Relaxed point defects in ZrGaTe3 (R-3)

Each is one defect in a periodic cell, named by the atoms that it adds and removes. Nearby atoms may have rearranged, and its site needn't be the most stable one. Unless it was free, the lattice is the bulk crystal's, which may come from another functional.

Ga in place of one Te atom (Ga11Te29Zr10, charge -3), relaxed in r2SCAN+rVV10:
50
Lattice="0 -8.2991 -6.8778 10.7808 -6.2243 0 -3.5936 -10.3738 6.8778" pbc="T T T"
Ga -0.052 -7.762 -5.336
Te 9.557 -16.636 -5.217
Ga 9.317 -12.003 -5.225
Te 6.195 -14.537 -5.073
Te 2.311 -12.34 -5.052
Te 2.583 -8.314 -5.11
Te 5.91 -10.507 -5.047
Te 8.209 -18.676 -1.925
Te 8.495 -14.707 -1.851
Te 8.474 -10.28 -1.866
Te 1.003 -6.227 -1.868
Te 4.887 -16.497 -1.79
Te 1.322 -14.691 -1.823
Te 4.647 -12.49 -1.825
Te 1.256 -10.255 -1.818
Te 4.867 -8.439 -1.833
Ga 3.61 -18.746 -1.192
Ga -0.019 -12.499 -1.216
Ga 7.225 -12.506 -1.218
Ga 3.556 -6.207 -1.234
Zr 3.605 -10.387 -0.072
Zr 3.648 -22.786 -0.006
Zr 7.208 -20.777 0.004
Zr 7.228 -16.778 -0.03
Zr -0.013 -16.636 -0.008
Zr 3.62 -14.557 0.024
Zr -0.028 -8.275 -0.019
Zr 7.227 -8.307 0.008
Zr -0.019 -4.109 -0.034
Zr 3.637 -2.136 0.007
Ga 3.652 -6.223 1.142
Ga 3.63 -18.682 1.189
Ga 0.012 -12.472 1.157
Ga 7.19 -12.47 1.154
Te 2.336 -8.453 1.729
Te 2.331 -16.466 1.819
Te -1.266 -14.68 1.814
Te 5.948 -14.703 1.771
Te 2.578 -12.455 1.778
Te -1.26 -10.256 1.809
Te 5.888 -10.26 1.775
Te -1.021 -6.242 1.801
Te 6.176 -18.669 1.865
Te 1.251 -14.363 5.02
Te 4.901 -12.606 4.987
Te 4.574 -16.611 5.07
Te -2.338 -12.552 5.134
Te 1.046 -10.403 5.07
Te -2.301 -8.198 5.138
Ga 7.064 -16.632 6.021

Ga in place of one Te atom (Ga11Te29Zr10, charge -2, atomic moments summing to 0.6 μB), loosely relaxed in r2SCAN+rVV10:
50
Lattice="0 -8.2991 -6.8778 10.7808 -6.2243 0 -3.5936 -10.3738 6.8778" pbc="T T T"
Zr 3.668 -10.435 -6.862
Ga -0.021 -7.776 -5.318
Te 9.543 -16.645 -5.211
Ga 9.314 -12.013 -5.231
Te 6.194 -14.541 -5.086
Te 2.312 -12.334 -5.06
Te 5.927 -10.49 -5.053
Te 2.599 -8.315 -5.088
Te 8.203 -18.648 -1.921
Te 8.498 -14.698 -1.852
Te 8.465 -10.291 -1.863
Te 1.003 -6.228 -1.863
Te 4.876 -16.5 -1.794
Te 1.316 -14.696 -1.831
Te 4.635 -12.484 -1.832
Te 1.26 -10.26 -1.814
Te 4.868 -8.443 -1.841
Ga 3.605 -18.758 -1.21
Ga -0.022 -12.504 -1.216
Ga 7.199 -12.513 -1.209
Ga 3.549 -6.234 -1.212
Zr 3.607 -10.378 -0.067
Zr 3.65 -22.803 -0.025
Zr 7.228 -20.76 -0.045
Zr 7.201 -16.719 -0.035
Zr -0.011 -16.629 -0.009
Zr 3.611 -14.548 0.016
Zr -0.02 -8.282 -0.012
Zr 7.209 -8.324 0.008
Zr -0.024 -4.108 -0.023
Ga 3.641 -18.666 1.17
Ga 0.015 -12.46 1.158
Ga 7.211 -12.461 1.166
Ga 3.647 -6.217 1.164
Te 2.335 -8.455 1.743
Te 6.199 -18.687 1.847
Te 2.338 -16.463 1.816
Te -1.275 -14.675 1.812
Te 5.945 -14.692 1.766
Te 2.58 -12.457 1.778
Te -1.267 -10.25 1.801
Te 5.884 -10.263 1.785
Te -1.015 -6.247 1.812
Te 1.243 -14.367 5.042
Te 4.899 -12.616 4.965
Te 4.59 -16.619 5.074
Te -2.346 -12.537 5.133
Te 1.035 -10.396 5.059
Te -2.309 -8.211 5.142
Ga 7.067 -16.667 6.046

Zr in place of one Ga atom (Ga9Te30Zr11, charge +1), loosely relaxed in r2SCAN+rVV10:
50
Lattice="0 -8.2991 -6.8778 10.7808 -6.2243 0 -3.5936 -10.3738 6.8778" pbc="T T T"
Te 9.484 -16.758 -5.171
Te 6.128 -14.549 -5.056
Te 2.296 -12.351 -5.07
Te 9.488 -12.26 -5.1
Te 5.896 -10.532 -5.082
Te 2.596 -8.279 -5.129
Zr 0.005 -8.287 -3.944
Te 8.183 -18.671 -1.907
Te 1.295 -14.686 -1.879
Te 8.478 -14.639 -1.939
Te 4.611 -12.47 -1.874
Te 1.247 -10.231 -1.907
Te 8.491 -10.2 -1.873
Te 4.906 -8.482 -1.933
Te 1.065 -6.248 -1.906
Te 4.848 -16.501 -1.789
Ga -0.056 -12.502 -1.253
Ga 7.181 -12.37 -1.255
Ga 3.546 -18.75 -1.189
Ga 3.678 -6.278 -1.223
Zr 3.668 -10.418 -0.065
Zr 7.141 -8.254 -0.051
Zr 0.03 -4.122 -0.079
Zr 7.25 -20.715 -0.021
Zr 7.159 -16.66 -0.035
Zr 0.016 -16.527 -0.009
Zr 3.592 -14.534 -0.008
Zr -0.021 -8.284 0.006
Zr 7.134 -4.177 -0.039
Zr 3.593 -2.121 -0.011
Ga 7.21 -12.495 1.123
Ga 0.034 -12.379 1.126
Ga 3.598 -18.644 1.198
Ga 3.574 -6.247 1.154
Te 2.311 -8.483 1.733
Te 6.195 -18.628 1.804
Te 2.337 -16.406 1.84
Te 5.924 -14.691 1.761
Te -1.246 -14.589 1.819
Te 2.582 -12.431 1.77
Te 5.883 -10.273 1.757
Te -1.3 -10.197 1.785
Te -1.016 -6.244 1.781
Te 1.279 -14.379 5.026
Te 4.891 -12.624 5.065
Te 0.986 -10.372 5.077
Te 4.787 -16.596 5.24
Te -2.4 -12.417 5.257
Te -2.387 -8.295 5.273
Ga 7.172 -16.547 6.789

Zr in place of one Ga atom (Ga9Te30Zr11, charge +3), relaxed in r2SCAN+rVV10:
50
Lattice="0 -8.2991 -6.8778 10.7808 -6.2243 0 -3.5936 -10.3738 6.8778" pbc="T T T"
Zr 7.228 -12.407 -6.817
Zr 0.021 -8.326 -6.814
Zr 3.657 -10.327 -6.743
Te 9.596 -16.547 -5.119
Te 9.609 -12.501 -5.091
Te 2.359 -8.314 -5.068
Te 6.195 -14.502 -5.029
Te 2.288 -12.249 -4.995
Te 5.939 -10.515 -4.963
Te 8.219 -18.77 -1.794
Te 4.84 -16.42 -1.796
Te 8.528 -14.676 -1.831
Te 4.897 -8.462 -1.755
Te 1.238 -14.697 -1.716
Te 4.554 -12.464 -1.742
Te 8.42 -10.299 -1.728
Te 1.269 -10.215 -1.734
Te 1.02 -6.18 -1.739
Ga 3.626 -18.653 -1.095
Ga 7.116 -12.562 -1.143
Ga -0.012 -12.442 -1.082
Ga 3.616 -6.249 -1.127
Zr 7.204 -16.636 -0.187
Zr 0.05 -8.224 0.044
Zr 7.163 -20.848 0.078
Zr 0.043 -16.68 0.136
Zr 3.51 -14.503 0.079
Zr 3.55 -10.374 0.069
Zr 7.19 -8.34 0.081
Zr -0.065 -4.118 0.061
Ga 3.559 -18.635 1.291
Ga -0.004 -12.523 1.317
Ga 7.247 -12.349 1.274
Ga 3.612 -6.137 1.286
Te 6.162 -18.64 1.83
Te 5.993 -14.678 1.772
Te -1.307 -14.718 1.893
Te 2.58 -12.451 1.915
Te -1.347 -10.266 1.853
Te 5.889 -10.2 1.91
Te 2.307 -8.4 1.856
Te -0.998 -6.189 1.901
Te 2.296 -16.426 1.955
Ga 7.175 -16.608 3.606
Te 4.903 -12.571 5.104
Te 1.055 -10.368 5.145
Te 4.73 -16.604 5.201
Te 1.293 -14.359 5.181
Te -2.332 -12.474 5.193
Te -2.354 -8.289 5.229

Zr in place of one Ga atom (Ga9Te30Zr11, charge +2, atomic moments summing to 0.6 μB), relaxed in r2SCAN+rVV10:
50
Lattice="0 -8.2991 -6.8778 10.7808 -6.2243 0 -3.5936 -10.3738 6.8778" pbc="T T T"
Zr 7.214 -12.411 -6.799
Zr 3.625 -10.338 -6.731
Te 9.627 -16.491 -5.163
Te 9.635 -12.547 -5.165
Te 2.289 -8.311 -5.144
Te 6.188 -14.504 -4.982
Te 5.927 -10.512 -4.952
Te 2.288 -12.263 -4.95
Te 8.22 -18.732 -1.793
Te 4.847 -16.443 -1.76
Te 8.527 -14.667 -1.8
Te 1.262 -14.693 -1.721
Te 4.58 -12.462 -1.723
Te 8.426 -10.275 -1.729
Te 1.274 -10.213 -1.723
Te 4.883 -8.461 -1.735
Te 1.016 -6.199 -1.728
Ga 3.617 -18.681 -1.089
Ga 7.145 -12.523 -1.126
Ga -0.007 -12.449 -1.094
Ga 3.602 -6.241 -1.127
Zr 7.207 -16.626 -0.128
Zr 7.192 -20.836 0.076
Zr 0.015 -16.684 0.117
Zr 3.523 -14.51 0.078
Zr 3.565 -10.374 0.08
Zr 7.196 -8.318 0.108
Zr 0.048 -8.233 0.07
Zr -0.05 -4.095 0.076
Ga 3.552 -18.631 1.294
Ga 0.003 -12.517 1.296
Ga 7.257 -12.374 1.279
Ga 3.618 -6.14 1.29
Te 5.973 -14.677 1.805
Te 6.155 -18.655 1.852
Te 2.277 -16.425 1.946
Te -1.301 -14.708 1.905
Te 2.578 -12.459 1.916
Te -1.311 -10.259 1.877
Te 5.898 -10.212 1.913
Te 2.324 -8.406 1.867
Te -0.986 -6.188 1.915
Ga 7.175 -16.624 3.623
Te 4.893 -12.577 5.108
Te 1.051 -10.383 5.148
Te 4.595 -16.603 5.181
Te 1.287 -14.362 5.179
Te -2.277 -12.588 5.184
Te -2.307 -8.186 5.196
Zr 7.173 -16.618 6.693

Zr in place of one Te atom (Ga10Te29Zr11, charge +2), loosely relaxed in r2SCAN+rVV10:
50
Lattice="0 -8.2991 -6.8778 10.7808 -6.2243 0 -3.5936 -10.3738 6.8778" pbc="T T T"
Zr 3.463 -10.36 -6.827
Te 5.855 -10.69 -5.16
Te 6.199 -14.591 -5.131
Te 2.212 -12.377 -5.141
Te 2.471 -8.305 -5.1
Te 8.359 -10.421 -1.977
Te 4.881 -8.572 -1.982
Te 8.258 -18.663 -1.92
Te 1.298 -14.792 -1.869
Te 8.516 -14.803 -1.936
Te 4.549 -12.568 -1.933
Te 1.079 -6.433 -1.933
Te 4.854 -16.574 -1.822
Te 1.248 -10.343 -1.849
Te -2.433 -16.572 -1.525
Ga 3.69 -6.352 -1.276
Ga 3.617 -18.816 -1.201
Ga 7.066 -12.737 -1.229
Ga 0.013 -12.612 -1.245
Zr -0.009 -4.258 -0.265
Ga 10.226 -6.681 -0.18
Zr 7.173 -16.605 -0.084
Zr 3.612 -10.437 -0.127
Zr 7.186 -8.328 -0.082
Zr 7.379 -20.587 -0.021
Zr 0.022 -16.739 -0.049
Zr 3.587 -14.58 -0.023
Zr -0.017 -8.402 0.014
Ga 7.266 -12.405 1.13
Ga 0.148 -12.29 1.108
Ga 3.584 -6.208 1.093
Ga 3.406 -18.738 1.17
Ga -3.413 -17.121 1.172
Te 9.488 -8.57 1.579
Te 5.95 -14.678 1.713
Te 5.891 -10.268 1.737
Te 2.358 -8.48 1.701
Te -0.991 -6.267 1.745
Te 6.067 -18.657 1.778
Te 2.299 -16.472 1.843
Te -1.101 -14.595 1.821
Te 2.668 -12.487 1.802
Te -1.328 -10.243 1.832
Zr -3.569 -14.62 3.331
Te 1.079 -14.353 4.871
Te 4.579 -16.664 4.999
Te 1.028 -10.456 5.03
Te -2.445 -12.431 5.062
Te 4.939 -12.774 5.235
Zr 3.223 -14.64 6.6

Zr in place of one Te atom (Ga10Te29Zr11, charge +4), loosely relaxed in r2SCAN+rVV10:
50
Lattice="0 -8.2991 -6.8778 10.7808 -6.2243 0 -3.5936 -10.3738 6.8778" pbc="T T T"
Zr 3.546 -10.327 -6.745
Te 9.42 -16.727 -5.207
Te 6.138 -14.557 -5.135
Te 5.914 -10.694 -5.122
Te 2.449 -8.294 -5.089
Te 2.256 -12.352 -5.045
Te 8.263 -18.628 -2.008
Te 4.851 -8.573 -1.96
Te 1.303 -14.799 -1.863
Te 8.514 -14.784 -1.926
Te 4.537 -12.542 -1.916
Te 8.427 -10.39 -1.871
Te 4.857 -16.561 -1.834
Te 1.238 -10.324 -1.826
Te 0.995 -6.36 -1.842
Ga 3.642 -6.354 -1.265
Ga 3.628 -18.804 -1.207
Ga 7.048 -12.732 -1.209
Ga -0.01 -12.631 -1.217
Zr 7.4 -20.577 -0.189
Ga 10.254 -6.654 -0.232
Zr 7.173 -16.548 -0.114
Zr 3.604 -10.453 -0.072
Zr 7.1 -8.287 -0.075
Zr 0.07 -16.747 -0.014
Zr 3.583 -14.588 -0.016
Zr -0.006 -8.506 0.059
Zr -0.095 -4.191 0.138
Ga -3.415 -17.08 1.096
Ga 0.164 -12.303 1.141
Ga 3.513 -6.244 1.115
Ga 3.407 -18.733 1.166
Ga 7.242 -12.401 1.157
Te 6.098 -18.758 1.724
Te 5.955 -14.71 1.736
Te -1.136 -14.609 1.827
Te 2.673 -12.509 1.843
Te 5.873 -10.258 1.77
Te 2.318 -8.509 1.769
Te -1.011 -6.312 1.837
Te 2.316 -16.469 1.88
Te -1.355 -10.274 1.856
Zr -3.52 -14.557 3.435
Te 1.077 -14.359 4.943
Te 4.575 -16.662 5.003
Te 1.026 -10.472 5.056
Te 4.944 -12.753 5.186
Te -2.425 -12.483 5.172
Te -2.363 -8.294 5.328
Zr 3.255 -14.64 6.611

Zr in place of one Te atom (Ga10Te29Zr11, charge +3, atomic moments summing to 0.6 μB), loosely relaxed in r2SCAN+rVV10:
50
Lattice="0 -8.2991 -6.8778 10.7808 -6.2243 0 -3.5936 -10.3738 6.8778" pbc="T T T"
Zr 3.502 -10.35 -6.796
Te 5.881 -10.696 -5.154
Te 6.18 -14.575 -5.138
Te 2.234 -12.367 -5.109
Te 2.451 -8.298 -5.111
Zr 0.051 -4.216 -3.47
Te 8.263 -18.645 -1.99
Te 4.872 -8.578 -1.986
Te 1.302 -14.797 -1.879
Te 8.52 -14.796 -1.94
Te 4.543 -12.559 -1.941
Te 8.375 -10.416 -1.948
Te 1.055 -6.412 -1.905
Te 4.856 -16.572 -1.838
Te 1.247 -10.334 -1.85
Ga 3.681 -6.359 -1.277
Ga 3.616 -18.813 -1.216
Ga 7.05 -12.74 -1.225
Ga 0.007 -12.618 -1.246
Ga 10.218 -6.684 -0.191
Zr 7.4 -20.577 -0.145
Zr 7.175 -16.561 -0.114
Zr 3.614 -10.445 -0.116
Zr 7.153 -8.314 -0.084
Zr -0.033 -4.222 -0.125
Zr 0.045 -16.746 -0.044
Zr 3.581 -14.585 -0.033
Zr -0.006 -8.454 0.038
Ga -3.424 -17.093 1.104
Ga 7.267 -12.408 1.137
Ga 0.153 -12.3 1.111
Ga 3.56 -6.223 1.096
Ga 3.409 -18.74 1.158
Te 9.455 -8.52 1.619
Te 6.086 -18.73 1.724
Te 5.955 -14.698 1.717
Te 5.885 -10.269 1.743
Te 2.349 -8.495 1.724
Te 2.307 -16.476 1.848
Te -1.129 -14.601 1.807
Te 2.67 -12.499 1.806
Te -1.341 -10.262 1.834
Te -0.99 -6.281 1.769
Te 1.078 -14.359 4.889
Te 4.58 -16.668 4.989
Te 1.024 -10.465 5.03
Te -2.435 -12.429 5.099
Te 4.943 -12.764 5.192
Te -2.399 -8.288 5.321
Zr 3.24 -14.643 6.59

Te in place of one Ga atom (Ga9Te31Zr10, charge +1), loosely relaxed in r2SCAN+rVV10:
50
Lattice="0 -8.2991 -6.8778 10.7808 -6.2243 0 -3.5936 -10.3738 6.8778" pbc="T T T"
Te 6.194 -14.504 -5.06
Te 2.312 -12.301 -5.073
Te 5.91 -10.504 -5.073
Te 9.32 -11.972 -5.01
Te 0.043 -8.277 -4.994
Te 2.919 -8.287 -5.049
Te 1.298 -14.655 -1.862
Te 8.191 -18.67 -1.829
Te 4.858 -16.457 -1.793
Te 8.475 -14.669 -1.809
Te 4.603 -12.44 -1.828
Te 8.452 -10.253 -1.777
Te 1.28 -10.23 -1.765
Te 4.914 -8.466 -1.812
Te 1.03 -6.234 -1.837
Ga 3.565 -18.708 -1.197
Ga -0.029 -12.475 -1.174
Ga 7.161 -12.472 -1.171
Ga 3.588 -6.265 -1.147
Zr 0.073 -16.542 -0.062
Zr 7.178 -20.661 0.003
Zr 7.166 -16.601 -0.032
Zr 3.613 -14.5 -0.002
Zr 3.588 -10.385 -0.006
Zr 0.004 -8.313 0.034
Zr 7.124 -8.348 0.045
Zr -0.012 -4.265 -0.02
Ga 3.634 -18.635 1.18
Ga 7.168 -12.461 1.21
Ga 0.017 -12.394 1.21
Ga 3.637 -6.199 1.231
Te 2.317 -16.424 1.82
Te 5.889 -14.703 1.808
Te -1.268 -14.649 1.768
Te 2.578 -12.439 1.813
Te -1.311 -10.208 1.827
Te 9.375 -8.752 1.827
Te 2.338 -8.43 1.788
Te 6.189 -18.62 1.855
Te 5.86 -10.253 1.863
Te -1.038 -6.271 1.856
Te 1.283 -14.404 5.031
Te 4.889 -12.588 5.01
Te 1.018 -10.377 5.021
Te 4.706 -16.625 5.217
Te -2.371 -12.522 5.218
Te -2.384 -8.243 5.212
Ga 7.174 -16.604 6.092
Zr 3.57 -14.481 6.826
Zr 0.064 -12.507 6.84

Te in place of one Ga atom (Ga9Te31Zr10, charge -1), relaxed in r2SCAN+rVV10:
50
Lattice="0 -8.2991 -6.8778 10.7808 -6.2243 0 -3.5936 -10.3738 6.8778" pbc="T T T"
Te 6.179 -14.484 -5.074
Te 2.315 -12.259 -5.086
Te 2.956 -8.268 -5.078
Te 9.276 -11.987 -5.05
Te 5.925 -10.493 -5.016
Te -0.068 -8.481 -4.944
Te 1.307 -14.658 -1.869
Te 1.002 -6.254 -1.866
Te 8.185 -18.702 -1.818
Te 4.861 -16.461 -1.816
Te 8.471 -14.664 -1.813
Te 4.631 -12.442 -1.846
Te 1.256 -10.266 -1.772
Te 8.451 -10.214 -1.812
Te 4.87 -8.41 -1.824
Ga -0.037 -12.505 -1.167
Ga 7.179 -12.426 -1.192
Ga 3.567 -6.179 -1.166
Ga 3.592 -18.686 -1.141
Zr 3.553 -22.685 -0.053
Zr 0.147 -20.705 -0.027
Zr 0.093 -16.605 0.008
Zr 7.178 -16.626 -0.031
Zr 3.569 -14.536 -0.01
Zr 3.61 -10.396 -0.042
Zr -0.021 -8.329 0.015
Zr 7.106 -8.302 0.012
Zr 0.014 -4.243 -0.041
Zr 7.1 -20.705 0.062
Ga 3.672 -18.651 1.235
Ga -0.012 -12.455 1.212
Ga 7.203 -12.501 1.178
Ga 3.616 -6.177 1.215
Te -1.279 -14.68 1.817
Te 5.914 -14.684 1.804
Te 2.566 -12.441 1.779
Te 5.867 -10.283 1.819
Te -1.297 -10.236 1.824
Te 9.29 -8.829 1.85
Te 2.343 -8.422 1.754
Te -1.015 -6.293 1.848
Te 6.219 -18.583 1.909
Te 2.421 -16.403 1.855
Te 1.262 -14.36 4.988
Te 4.887 -12.572 4.965
Te 1.057 -10.342 4.98
Te 4.718 -16.585 5.231
Te -2.348 -12.5 5.228
Te -2.376 -8.252 5.264
Ga 7.174 -16.618 6.171

Te in place of one Zr atom (Ga10Te31Zr9, charge +2), loosely relaxed in r2SCAN+rVV10:
50
Lattice="0 -8.2991 -6.8778 10.7808 -6.2243 0 -3.5936 -10.3738 6.8778" pbc="T T T"
Ga 0.072 -8.226 -5.698
Te 9.507 -16.684 -5.081
Te 2.295 -12.267 -5.074
Te 5.911 -10.517 -5.078
Te 6.145 -14.514 -5.046
Te 9.478 -12.286 -5.048
Te 2.619 -8.274 -5.05
Te 4.853 -16.465 -1.909
Te 1.367 -10.263 -1.876
Te 0.996 -6.125 -1.868
Te 8.218 -18.704 -1.798
Te 8.441 -14.774 -1.843
Te 1.311 -14.66 -1.83
Te 4.687 -12.48 -1.778
Te 8.445 -10.222 -1.786
Te 4.886 -8.421 -1.794
Ga 7.275 -12.515 -1.259
Ga 0.048 -12.427 -1.253
Ga 3.553 -18.691 -1.229
Ga 3.521 -6.228 -1.178
Zr 7.149 -20.772 0.006
Zr 0.033 -20.742 0.012
Zr 7.069 -16.735 -0.02
Zr -0.009 -16.629 -0.047
Zr 3.572 -14.582 0.006
Zr 3.69 -10.419 -0.019
Te 0.022 -8.272 -0.031
Zr 7.191 -8.245 0.01
Zr 0.008 -3.993 -0.04
Ga 3.569 -18.645 1.156
Ga 7.245 -12.471 1.244
Ga -0.045 -12.404 1.235
Ga 3.561 -6.264 1.249
Te 2.289 -16.446 1.832
Te 5.911 -14.679 1.765
Te -1.271 -14.649 1.759
Te 2.553 -12.482 1.75
Te 5.941 -10.264 1.815
Te -1.39 -10.237 1.799
Te -0.976 -6.133 1.794
Te 6.119 -18.701 1.854
Te 2.384 -8.52 1.862
Te 4.599 -16.596 5.039
Te -2.282 -12.557 4.999
Te 4.865 -12.614 5.027
Te 0.974 -10.371 5.02
Te 1.256 -14.4 5.096
Te -2.33 -8.135 5.082
Ga 7.151 -16.608 5.673
Zr 3.599 -14.51 6.859

Te in place of one Zr atom (Ga10Te31Zr9, charge +1, atomic moments summing to 0.6 μB), relaxed in r2SCAN+rVV10:
50
Lattice="0 -8.2991 -6.8778 10.7808 -6.2243 0 -3.5936 -10.3738 6.8778" pbc="T T T"
Ga 0.054 -8.228 -5.7
Te 9.51 -16.689 -5.093
Te 2.314 -12.281 -5.081
Te 9.472 -12.284 -5.051
Te 5.911 -10.51 -5.084
Te 2.604 -8.271 -5.06
Te 6.167 -14.522 -5.022
Te 4.846 -16.457 -1.895
Te 8.423 -14.769 -1.868
Te 1.374 -10.273 -1.875
Te 1.004 -6.127 -1.882
Te 8.217 -18.702 -1.803
Te 1.299 -14.66 -1.827
Te 4.672 -12.479 -1.801
Te 8.444 -10.226 -1.781
Te 4.885 -8.425 -1.8
Ga 3.562 -18.686 -1.231
Ga 7.251 -12.515 -1.235
Ga 0.041 -12.426 -1.222
Ga 3.524 -6.23 -1.159
Zr 7.164 -20.76 0.005
Zr 0.02 -20.742 0.011
Zr 7.086 -16.71 -0.023
Zr -0.004 -16.624 -0.05
Zr 3.576 -14.554 0.003
Zr 3.684 -10.417 -0.017
Te 0.019 -8.274 -0.039
Zr 7.178 -8.273 0.021
Zr 0.008 -4.022 -0.031
Ga 3.569 -18.642 1.153
Ga 7.267 -12.473 1.202
Ga -0.041 -12.394 1.212
Ga 3.592 -6.28 1.234
Te 6.123 -18.701 1.84
Te 2.287 -16.441 1.823
Te 5.909 -14.671 1.761
Te -1.269 -14.645 1.761
Te 2.555 -12.475 1.763
Te 5.948 -10.275 1.816
Te -1.395 -10.236 1.814
Te -0.964 -6.131 1.817
Te 2.39 -8.523 1.86
Te -2.288 -12.555 5.007
Te 4.867 -12.616 5.038
Te 0.983 -10.371 5.027
Te 4.583 -16.6 5.058
Te 1.252 -14.395 5.097
Te -2.335 -8.141 5.082
Ga 7.144 -16.607 5.671
Zr 3.59 -14.515 6.865
